Relaxed point defects in ZrPbO4 (P2/c)

Each is one defect in a periodic cell, named by the atoms that it adds and removes. Nearby atoms may have rearranged, and its site needn't be the most stable one. Unless it was free, the lattice is the bulk crystal's, which may come from another functional.

One interstitial H atom (HO64Pb16Zr16, charge +1), loosely relaxed in r2SCAN+rVV10:
97
Lattice="10.0029 -5.8455 0.0673 -10.0029 -5.8455 -0.0673 0.022 -5.8455 -10.6692" pbc="T T T"
O -6.287 -9.468 -10.358
O -6.07 -12.289 -10.337
O 3.901 -12.276 -10.275
O -1.321 -9.349 -10.28
O -1.115 -6.407 -10.31
O -1.308 -15.228 -10.249
O -1.006 -12.275 -10.215
O 3.681 -9.389 -10.227
Pb 2.583 -13.694 -9.412
Zr -4.966 -10.681 -9.37
Zr -0.006 -10.546 -9.371
Zr 0.011 -16.503 -9.346
Pb -2.482 -13.554 -9.347
Zr 4.986 -10.648 -9.291
Pb -2.518 -7.677 -9.346
Pb 2.515 -7.705 -9.318
O -3.646 -9.393 -8.464
O 1.338 -15.225 -8.432
O -3.862 -12.257 -8.388
O 1.346 -9.381 -8.381
O 6.334 -9.401 -8.382
O 1.116 -6.413 -8.363
O 6.062 -12.255 -8.317
O 1.372 -12.193 -8.306
H 2.255 -11.759 -8.015
O -6.099 -11.127 -7.674
O -1.036 -11.121 -7.653
O -6.309 -8.187 -7.66
O -1.298 -13.979 -7.587
O 3.697 -11.187 -7.645
O -1.318 -8.151 -7.606
O 3.703 -8.154 -7.555
O -1.107 -5.281 -7.643
Pb -7.503 -9.836 -6.718
Pb -2.481 -9.832 -6.701
Zr -5.016 -6.932 -6.682
Zr -0.006 -6.875 -6.662
Zr -0.027 -12.722 -6.611
Pb 7.508 -9.834 -6.62
Pb 2.507 -9.733 -6.571
Zr 5.011 -6.875 -6.624
O 1.34 -13.975 -5.762
O -3.67 -8.152 -5.779
O -3.872 -11.112 -5.733
O 1.104 -11.099 -5.697
O 6.05 -11.104 -5.721
O 1.338 -8.091 -5.706
O 6.343 -8.143 -5.726
O 1.091 -5.255 -5.694
O -1.104 -12.258 -4.96
O -6.317 -9.352 -4.974
O -6.133 -6.395 -5.012
O -1.123 -6.393 -4.966
O -1.32 -9.377 -4.936
O 3.9 -6.378 -4.935
O -1.336 -3.527 -4.926
O 3.693 -9.331 -4.845
Zr 5.005 -10.655 -3.977
Zr -4.995 -10.612 -4.039
Zr -0.004 -10.627 -3.986
Pb -7.512 -7.696 -4.046
Pb -2.488 -7.708 -4.008
Pb 7.479 -7.703 -3.951
Zr -0.021 -4.788 -3.985
Pb 2.514 -7.645 -3.939
O -3.67 -9.369 -3.097
O 1.334 -9.37 -3.104
O 6.31 -9.378 -3.056
O -3.892 -6.41 -3.083
O 1.314 -3.523 -3.08
O 1.102 -12.245 -3.023
O 1.1 -6.381 -3.006
O 6.111 -6.391 -3.005
O -1.115 -11.13 -2.294
O -6.336 -8.164 -2.291
O -6.106 -5.312 -2.35
O -1.119 -5.283 -2.273
O 3.887 -5.28 -2.284
O -1.345 -2.316 -2.27
O -1.319 -8.155 -2.243
O 3.66 -8.15 -2.192
Pb 2.485 -9.888 -1.368
Zr -4.994 -6.916 -1.377
Pb -2.532 -3.98 -1.364
Pb -2.503 -9.841 -1.335
Zr -0.009 -6.89 -1.311
Zr 5 -6.881 -1.31
Pb 2.492 -3.994 -1.323
Zr -0.018 -1.069 -1.334
O 1.102 -11.155 -0.368
O -3.658 -8.151 -0.442
O 1.32 -8.197 -0.438
O 6.315 -8.146 -0.378
O -3.872 -5.309 -0.4
O 1.295 -2.336 -0.389
O 1.109 -5.281 -0.344
O 6.076 -5.266 -0.313

One interstitial H atom (HO64Pb16Zr16, charge -1), loosely relaxed in r2SCAN+rVV10:
97
Lattice="10.0029 -5.8455 0.0673 -10.0029 -5.8455 -0.0673 0.022 -5.8455 -10.6692" pbc="T T T"
O -6.089 -12.225 -10.364
O -1.271 -15.201 -10.308
O -1.091 -12.247 -10.307
O 3.851 -12.177 -10.252
O -6.292 -9.354 -10.296
O -1.106 -6.382 -10.324
O -1.347 -9.386 -10.154
O 3.696 -9.317 -10.241
Pb -2.467 -13.538 -9.351
Zr -4.968 -10.632 -9.391
Pb -2.495 -7.682 -9.365
Zr -0.005 -16.477 -9.334
Pb 2.522 -13.541 -9.329
Zr 0.041 -10.61 -9.34
Zr 5.002 -10.591 -9.315
Pb 2.512 -7.643 -9.337
O 6.413 -9.416 -8.473
O 1.332 -15.206 -8.441
O 6.106 -12.258 -8.366
O -3.87 -12.232 -8.415
O 1.184 -12.186 -8.407
O -3.686 -9.364 -8.433
O 1.339 -9.319 -8.432
O 1.117 -6.383 -8.364
O -6.106 -11.104 -7.713
O -1.1 -11.118 -7.687
O -1.27 -14.015 -7.607
O 3.958 -11.104 -7.602
O -6.351 -8.136 -7.62
O -1.343 -8.143 -7.585
O 3.698 -8.129 -7.597
O -1.111 -5.297 -7.643
Zr 0.065 -12.711 -6.735
Pb -2.496 -9.859 -6.691
Pb -7.51 -9.85 -6.745
Pb 2.563 -9.782 -6.695
Zr -4.974 -6.914 -6.734
Zr 0.006 -6.921 -6.67
Pb 7.49 -9.838 -6.633
Zr 5.03 -6.88 -6.628
O 6.26 -8.236 -5.919
O 1.276 -14.05 -5.763
O 1.256 -11.098 -5.751
O -3.681 -8.182 -5.791
O 6.103 -11.182 -5.668
O -3.876 -11.137 -5.674
O 1.349 -8.155 -5.732
O 1.103 -5.293 -5.718
O -0.902 -12.076 -5.142
O -6.369 -9.375 -4.979
O -1.308 -9.358 -4.952
O -1.081 -6.475 -4.971
O -6.133 -6.448 -5.036
O 3.705 -9.369 -4.886
O 3.88 -6.385 -4.943
O -1.47 -3.747 -4.845
Zr 0.073 -10.604 -4.085
Pb -7.551 -7.729 -4.08
Zr 4.905 -10.745 -4.015
Zr -5.063 -10.621 -3.976
Pb -2.504 -7.724 -4.029
Pb 2.537 -7.697 -3.967
Pb 7.522 -7.402 -3.981
Zr 0.011 -4.835 -4.006
H -2.692 -3.992 -3.864
O -3.493 -3.813 -3.247
O 1.124 -12.229 -3.056
O -3.687 -9.372 -3.107
O 1.371 -9.366 -3.07
O -3.947 -6.497 -3.095
O 1.285 -3.525 -3.095
O 1.103 -6.436 -3.035
O 5.907 -6.253 -2.855
O -1.113 -11.136 -2.388
O -6.349 -8.159 -2.322
O -1.326 -8.18 -2.268
O -6.109 -5.299 -2.333
O -1.121 -5.337 -2.314
O 3.75 -8.219 -2.239
O 3.748 -5.269 -2.244
O -1.265 -2.405 -2.07
Pb -2.496 -9.861 -1.369
Zr -5 -6.939 -1.378
Zr -0.024 -1.037 -1.37
Pb 2.51 -9.844 -1.306
Zr -0.017 -6.915 -1.338
Zr 4.949 -6.868 -1.252
Pb -2.445 -4.002 -1.29
Pb 2.441 -3.952 -1.303
O -3.661 -8.157 -0.452
O 6.29 -8.185 -0.386
O 1.364 -8.126 -0.437
O -3.891 -5.289 -0.431
O 1.048 -5.263 -0.392
O 1.314 -2.28 -0.408
O 1.11 -11.111 -0.349
O 6.11 -5.274 -0.304

One interstitial H atom (HO64Pb16Zr16, atomic moments summing to 0.9 μB), loosely relaxed in r2SCAN+rVV10:
97
Lattice="10.0029 -5.8455 0.0673 -10.0029 -5.8455 -0.0673 0.022 -5.8455 -10.6692" pbc="T T T"
O -6.089 -12.236 -10.358
O -1.285 -15.205 -10.287
O -1.095 -12.238 -10.313
O 3.874 -12.202 -10.26
O -6.298 -9.365 -10.296
O -1.106 -6.386 -10.327
O -1.311 -9.355 -10.199
O 3.695 -9.336 -10.241
Pb -2.47 -13.538 -9.352
Zr -4.973 -10.638 -9.388
Pb -2.493 -7.678 -9.364
Zr -0.001 -16.481 -9.332
Pb 2.524 -13.543 -9.331
Zr 0.038 -10.619 -9.343
Zr 5.01 -10.598 -9.313
Pb 2.512 -7.658 -9.336
O -3.671 -9.366 -8.456
O 1.338 -15.213 -8.441
O -3.869 -12.237 -8.411
O 1.169 -12.205 -8.402
O 6.113 -12.249 -8.362
O 6.375 -9.382 -8.42
O 1.341 -9.334 -8.434
O 1.115 -6.393 -8.371
O -6.094 -11.111 -7.696
O -1.092 -11.115 -7.673
O -1.283 -14.004 -7.595
O 3.934 -11.108 -7.612
O -6.341 -8.141 -7.624
O -1.339 -8.141 -7.591
O 3.692 -8.136 -7.584
O -1.11 -5.284 -7.639
Zr 0.06 -12.717 -6.73
Pb -7.506 -9.848 -6.748
Pb -2.495 -9.846 -6.702
Pb 2.538 -9.797 -6.689
Zr -4.976 -6.906 -6.736
Zr 0.004 -6.914 -6.671
Pb 7.498 -9.83 -6.618
Zr 5.02 -6.889 -6.638
O 1.282 -14.043 -5.755
O -3.686 -8.179 -5.79
O 6.321 -8.175 -5.813
O 6.095 -11.16 -5.672
O -3.878 -11.13 -5.696
O 1.204 -11.105 -5.737
O 1.34 -8.156 -5.736
O 1.109 -5.29 -5.716
O -0.962 -12.131 -5.087
O -6.366 -9.379 -4.975
O -1.091 -6.452 -4.971
O -6.144 -6.445 -5.04
O 3.886 -6.391 -4.951
O -1.315 -9.367 -4.949
O 3.697 -9.368 -4.905
O -1.454 -3.691 -4.833
Zr 0.062 -10.593 -4.054
Pb -7.549 -7.731 -4.068
Zr 4.883 -10.749 -4.016
Zr -5.047 -10.616 -4.012
Pb -2.505 -7.718 -4.03
Pb 2.534 -7.699 -3.977
Pb 7.536 -7.451 -3.979
Zr 0.02 -4.831 -4.01
H -2.729 -4.019 -3.844
O 6.491 -9.629 -3.192
O 1.112 -12.236 -3.053
O -3.677 -9.388 -3.112
O 1.369 -9.365 -3.072
O -3.941 -6.48 -3.095
O 1.29 -3.528 -3.08
O 1.112 -6.425 -3.035
O 5.974 -6.328 -2.927
O -1.112 -11.132 -2.373
O -6.344 -8.161 -2.317
O -1.322 -8.174 -2.271
O -6.12 -5.302 -2.331
O -1.115 -5.311 -2.307
O 3.811 -5.275 -2.259
O 3.747 -8.211 -2.247
O -1.329 -2.351 -2.154
Pb -2.492 -9.848 -1.361
Zr -5 -6.934 -1.377
Zr -0.012 -1.041 -1.358
Pb 2.507 -9.84 -1.305
Zr -0.013 -6.909 -1.339
Zr 4.961 -6.875 -1.265
Pb -2.449 -3.999 -1.294
Pb 2.47 -3.968 -1.313
O 1.099 -11.114 -0.363
O -3.667 -8.159 -0.446
O 6.303 -8.182 -0.402
O 1.353 -8.132 -0.433
O -3.89 -5.283 -0.43
O 1.076 -5.268 -0.387
O 1.317 -2.289 -0.419
O 6.111 -5.277 -0.32
